Relaxed structures: Pm-3m LaPb3(110) on F-43m ZnSe(110)

2 cells of LaPb3(110) on 3 of ZnSe(110), with [1-10] along [1-1-2]; the film is strained by −0.7% and −0.7% in the plane and +0.9% along its normal. The learned potential PET-MAD placed the film on the substrate, for up to three pairs of terminations. DFT then relaxed up to 6 Å on each side of the interface, with the rest of the substrate held and the rest of the film rigid, and the same atoms of each slab alone.

The interface (8 La, 24 Pb, 30 Se and 30 Zn atoms), relaxed in r2SCAN+rVV10:
92
Lattice="3.9914 5.6447 0 -7.9828 5.6447 0 0 0 46.08" pbc="T T F"
Se -3.995 4.356 6.778
Se -0.003 4.356 6.778
Se -3.995 10.001 6.778
Zn -2 3.236 7.41
Zn 1.991 3.236 7.41
Zn -2 8.88 7.41
Zn -3.991 5.633 8.847
Zn 0.001 5.633 8.847
Zn -3.991 11.277 8.847
Se -5.988 7.052 8.948
Se -1.996 7.052 8.948
Se 1.995 7.052 8.948
Zn -1.994 2.833 10.946
Zn 1.997 2.833 10.946
Se -3.991 4.252 10.903
Se 0 4.252 10.903
Zn -1.994 8.478 10.946
Se -3.991 9.897 10.903
Zn 0 0 12.916
Se -1.996 1.411 12.916
Zn -3.991 5.645 12.916
Zn 0 5.645 12.916
Se -5.987 7.056 12.916
Se -1.996 7.056 12.916
Zn -1.996 2.822 14.912
Zn 1.996 2.822 14.912
Se -3.991 4.234 14.912
Se 0 4.234 14.912
Zn -1.996 8.467 14.912
Se -3.991 9.878 14.912
Zn 0 0 16.907
Se -1.996 1.411 16.907
Zn -3.991 5.645 16.907
Zn 0 5.645 16.907
Se -5.987 7.056 16.907
Se -1.996 7.056 16.907
Zn -1.996 2.822 18.903
Zn 1.996 2.822 18.903
Se -3.991 4.234 18.903
Se 0 4.234 18.903
Zn -1.996 8.467 18.903
Se -3.991 9.878 18.903
Zn -3.966 5.622 20.916
Zn -7.944 5.661 20.905
Zn -0.062 5.665 20.857
Se 1.969 6.995 20.857
Se -5.94 7.067 20.89
Se -2.012 7.092 20.927
Se -0.102 4.082 22.707
Zn 2.082 2.983 22.761
Zn -2.074 2.637 22.916
Se -3.962 4.232 22.954
Zn -1.984 8.48 22.95
Se -3.883 9.994 22.965
Zn -0.248 5.131 24.824
Zn -4.055 5.824 24.795
Se 1.944 6.681 24.782
Se -5.937 7.539 24.906
Se -1.932 7.099 24.984
Zn -7.714 5.735 25.124
Pb -1.344 3.742 27.042
La -3.845 8.378 27.013
Pb -5.54 5.21 27.075
La 0.599 6.586 27.359
Pb -0.39 0.387 28.691
Pb 1.352 3.365 28.734
Pb -2.48 6.055 28.97
Pb -0.705 8.849 29.204
La -1.491 3.291 30.645
La -5.52 6.202 30.572
Pb -3.607 9.043 30.636
Pb 0.571 6.026 30.723
Pb -0.531 0.469 32.418
Pb -4.522 3.291 32.418
Pb 1.465 3.291 32.418
Pb -2.526 6.114 32.418
Pb -1.528 3.291 34.174
Pb -5.52 6.114 34.174
La 0.467 6.114 34.174
La -3.524 8.936 34.174
Pb -0.537 0.457 35.933
Pb -4.528 3.279 35.933
Pb 1.482 3.311 35.933
Pb -2.509 6.134 35.933
La -1.528 3.293 37.55
La -5.519 6.116 37.55
Pb 0.474 6.116 37.901
Pb -3.517 8.938 37.901
Pb 1.521 3.363 39.342
Pb -2.471 6.185 39.342
Pb 3.416 6.048 39.358
Pb -0.575 8.871 39.358

The strained slab of Pm-3m LaPb3(110) alone (8 La and 24 Pb atoms), relaxed in r2SCAN+rVV10:
32
Lattice="3.9914 5.6447 0 -7.9828 5.6447 0 0 0 25.6" pbc="T T F"
Pb -1.522 3.287 6.653
Pb -5.513 6.109 6.653
La 0.47 6.113 7.12
La -3.522 8.936 7.12
Pb -0.456 0.569 8.409
Pb 1.399 3.192 8.412
Pb -4.448 3.391 8.409
Pb -2.592 6.015 8.412
La -1.525 3.292 10.29
La -5.516 6.114 10.29
Pb 0.472 6.113 10.383
Pb -3.519 8.936 10.383
Pb -0.527 0.47 12.014
Pb -4.518 3.293 12.014
Pb 1.469 3.293 12.014
Pb -2.522 6.115 12.014
Pb -1.525 3.293 13.77
Pb -5.516 6.115 13.77
La 0.471 6.115 13.77
La -3.52 8.937 13.77
Pb -0.533 0.458 15.529
Pb -4.524 3.281 15.529
Pb 1.486 3.313 15.529
Pb -2.506 6.135 15.529
La -1.524 3.295 17.145
La -5.516 6.117 17.145
Pb 0.478 6.117 17.496
Pb -3.514 8.94 17.496
Pb 1.525 3.364 18.938
Pb -2.467 6.186 18.938
Pb -0.572 0.405 18.953
Pb -4.563 3.227 18.953

The interface (8 La, 24 Pb, 30 Se and 30 Zn atoms), relaxed in r2SCAN+rVV10:
92
Lattice="3.9914 5.6447 0 -7.9828 5.6447 0 0 0 46.08" pbc="T T F"
Se -3.995 4.356 6.53
Se -0.003 4.356 6.53
Se -3.995 10.001 6.53
Zn -2 3.236 7.162
Zn 1.991 3.236 7.162
Zn -2 8.88 7.162
Zn -3.991 5.633 8.599
Zn 0.001 5.633 8.599
Zn -3.991 11.277 8.599
Se -5.988 7.052 8.7
Se -1.996 7.052 8.7
Se 1.995 7.052 8.7
Zn -1.994 2.833 10.698
Zn 1.997 2.833 10.698
Se -3.991 4.252 10.655
Se 0 4.252 10.655
Zn -1.994 8.478 10.698
Se -3.991 9.897 10.655
Zn 0 0 12.668
Se -1.996 1.411 12.668
Zn -3.991 5.645 12.668
Zn 0 5.645 12.668
Se -5.987 7.056 12.668
Se -1.996 7.056 12.668
Zn -1.996 2.822 14.664
Zn 1.996 2.822 14.664
Se -3.991 4.234 14.664
Se 0 4.234 14.664
Zn -1.996 8.467 14.664
Se -3.991 9.878 14.664
Zn 0 0 16.66
Se -1.996 1.411 16.66
Zn -3.991 5.645 16.66
Zn 0 5.645 16.66
Se -5.987 7.056 16.66
Se -1.996 7.056 16.66
Zn -1.996 2.822 18.655
Zn 1.996 2.822 18.655
Se -3.991 4.234 18.655
Se 0 4.234 18.655
Zn -1.996 8.467 18.655
Se -3.991 9.878 18.655
Zn 3.959 5.631 20.645
Zn -3.974 5.697 20.596
Se -6.021 7.035 20.613
Zn -0.013 5.604 20.708
Se 1.977 7.045 20.654
Se -1.968 7.08 20.67
Zn -1.988 2.821 22.629
Zn 1.91 2.751 22.623
Se -3.942 4.289 22.568
Zn -1.968 8.541 22.645
Se -4.059 9.806 22.581
Se -0.034 4.261 22.789
Zn -3.856 5.87 24.457
Se -6.076 6.848 24.541
Se 1.978 6.977 24.633
Zn -4.081 11.024 24.71
Se -1.972 7.425 24.81
Zn -0.175 5.697 24.867
Pb -3.043 3.908 26.201
Pb -5.346 9.095 26.336
Pb -0.208 4.171 27.396
La -2.122 9.442 27.354
La 1.961 6.799 27.629
Pb -4.083 6.612 27.788
Pb -1.154 6.71 29.272
Pb -6.962 6.856 29.299
Pb -4.936 9.706 29.431
Pb -3.181 3.858 29.485
Pb -2.092 9.631 31.044
La -0.068 3.985 31.088
Pb 1.961 6.771 31.127
La -4.054 6.8 31.237
Pb -3.067 3.961 32.881
Pb -7.059 6.783 32.881
Pb -1.071 6.783 32.881
Pb -5.063 9.606 32.881
Pb -0.061 3.975 34.562
Pb -4.052 6.797 34.562
La 1.93 6.801 34.6
La -2.061 9.624 34.6
Pb -1.08 6.772 36.325
Pb -5.071 9.595 36.325
Pb -3.162 3.823 36.411
Pb -7.154 6.645 36.411
La -0.058 3.987 37.906
La -4.049 6.809 37.906
Pb 1.932 6.807 38.501
Pb -2.059 9.63 38.501
Pb -3.029 4.023 39.56
Pb -7.021 6.846 39.56

The strained slab of Pm-3m LaPb3(110) alone (8 La and 24 Pb atoms), relaxed in r2SCAN+rVV10:
32
Lattice="3.9914 5.6447 0 -7.9828 5.6447 0 0 0 26.88" pbc="T T F"
Pb -1.141 6.71 6.789
Pb -5.132 9.532 6.789
Pb -0.125 3.914 7.791
Pb -4.117 6.736 7.785
La 1.949 6.839 8.363
La -2.042 9.662 8.363
Pb -1.113 6.738 9.938
Pb -5.105 9.56 9.938
Pb -3.062 3.985 10.017
Pb -7.053 6.807 10.017
La -0.04 4.023 11.72
La -4.031 6.846 11.72
Pb 1.957 6.848 11.745
Pb -2.034 9.671 11.745
Pb -3.06 3.987 13.448
Pb -7.051 6.809 13.448
Pb -1.064 6.809 13.448
Pb -5.056 9.632 13.448
Pb -0.053 4 15.129
Pb -4.045 6.823 15.129
La 1.938 6.827 15.167
La -2.053 9.65 15.167
Pb -1.072 6.798 16.892
Pb -5.064 9.62 16.892
Pb -3.155 3.848 16.978
Pb -7.146 6.671 16.978
La -0.05 4.012 18.473
La -4.042 6.835 18.473
Pb 1.94 6.833 19.068
Pb -2.052 9.655 19.068
Pb -3.022 4.049 20.127
Pb -7.013 6.871 20.127

The interface (8 La, 24 Pb, 30 Se and 30 Zn atoms), relaxed in r2SCAN+rVV10:
92
Lattice="3.9914 5.6447 0 -7.9828 5.6447 0 0 0 46.08" pbc="T T F"
Se -3.995 4.356 6.581
Se -0.003 4.356 6.581
Se -3.995 10.001 6.581
Zn -2 3.236 7.214
Zn 1.991 3.236 7.214
Zn -2 8.88 7.214
Zn -3.991 5.633 8.65
Zn 0.001 5.633 8.65
Zn -3.991 11.277 8.65
Se -5.988 7.052 8.751
Se -1.996 7.052 8.751
Se 1.995 7.052 8.751
Zn -1.994 2.833 10.75
Zn 1.997 2.833 10.75
Se -3.991 4.252 10.706
Se 0 4.252 10.706
Zn -1.994 8.478 10.75
Se -3.991 9.897 10.706
Zn 0 0 12.719
Se -1.996 1.411 12.719
Zn -3.991 5.645 12.719
Zn 0 5.645 12.719
Se -5.987 7.056 12.719
Se -1.996 7.056 12.719
Zn -1.996 2.822 14.715
Zn 1.996 2.822 14.715
Se -3.991 4.234 14.715
Se 0 4.234 14.715
Zn -1.996 8.467 14.715
Se -3.991 9.878 14.715
Zn 0 0 16.711
Se -1.996 1.411 16.711
Zn -3.991 5.645 16.711
Zn 0 5.645 16.711
Se -5.987 7.056 16.711
Se -1.996 7.056 16.711
Zn -1.996 2.822 18.706
Zn 1.996 2.822 18.706
Se -3.991 4.234 18.706
Se 0 4.234 18.706
Zn -1.996 8.467 18.706
Se -3.991 9.878 18.706
Se -1.975 1.422 20.684
Zn -7.966 5.642 20.689
Zn -4.021 5.646 20.696
Zn 0.021 5.659 20.695
Se -2.004 7.029 20.68
Se -5.99 7.084 20.738
Zn -1.968 2.937 22.605
Se -4.041 4.205 22.666
Se 0.046 4.281 22.702
Zn -1.981 8.38 22.708
Se -3.958 9.837 22.686
Zn 1.99 2.814 22.792
Zn 0.067 0.384 24.201
Se -1.987 1.528 24.563
Zn -4.118 5.608 24.647
Se -2.021 6.888 24.627
Zn 0.075 5.611 24.784
Se -5.975 7.203 24.896
Pb -4.799 4.587 27.215
Pb 0.973 4.676 27.202
Pb -1.097 1.871 27.313
Pb -2.68 7.673 27.317
Pb -3.892 10.434 28.508
Pb 0.123 7.497 28.793
La -5.856 7.589 28.869
La -1.896 4.727 29.126
Pb -4.955 4.732 30.621
Pb -0.788 1.904 30.746
Pb 1.169 4.738 30.67
Pb -2.954 7.544 30.781
Pb -1.867 4.749 32.412
Pb -5.858 7.571 32.412
La 0.129 7.571 32.412
La -3.862 10.394 32.412
Pb -0.869 1.927 34.168
Pb -4.86 4.749 34.168
Pb 1.127 4.749 34.168
Pb -2.865 7.571 34.168
Pb 0.132 7.566 35.759
Pb -3.86 10.388 35.759
La -1.873 4.748 35.876
La -5.864 7.57 35.876
Pb -0.786 2.043 37.786
Pb 1.043 4.63 37.781
Pb -4.778 4.865 37.786
Pb -2.948 7.452 37.781
La 0.126 7.573 38.989
La -3.865 10.395 38.989
Pb -1.856 4.746 39.537
Pb -5.848 7.568 39.537

The strained slab of Pm-3m LaPb3(110) alone (8 La and 24 Pb atoms), relaxed in r2SCAN+rVV10:
32
Lattice="3.9914 5.6447 0 -7.9828 5.6447 0 0 0 25.6" pbc="T T F"
Pb -0.948 1.817 6.67
Pb -4.947 4.612 6.67
Pb 1.144 4.771 6.675
Pb -2.83 7.609 6.674
Pb 0.107 7.52 8.137
Pb -3.892 10.356 8.128
La -1.903 4.706 8.464
La -5.877 7.524 8.465
Pb -0.897 1.872 10.094
Pb -4.893 4.692 10.099
Pb 1.114 4.715 10.095
Pb -2.874 7.543 10.096
Pb -1.889 4.702 11.839
Pb -5.88 7.524 11.839
La 0.107 7.524 11.839
La -3.884 10.347 11.839
Pb -0.891 1.88 13.595
Pb -4.882 4.702 13.595
Pb 1.105 4.702 13.595
Pb -2.887 7.524 13.595
Pb 0.11 7.519 15.186
Pb -3.882 10.341 15.186
La -1.895 4.701 15.303
La -5.886 7.524 15.303
Pb -0.808 1.996 17.213
Pb 1.021 4.583 17.208
Pb -4.8 4.818 17.213
Pb -2.97 7.405 17.208
La 0.104 7.526 18.417
La -3.887 10.348 18.417
Pb -1.878 4.699 18.964
Pb -5.87 7.521 18.964
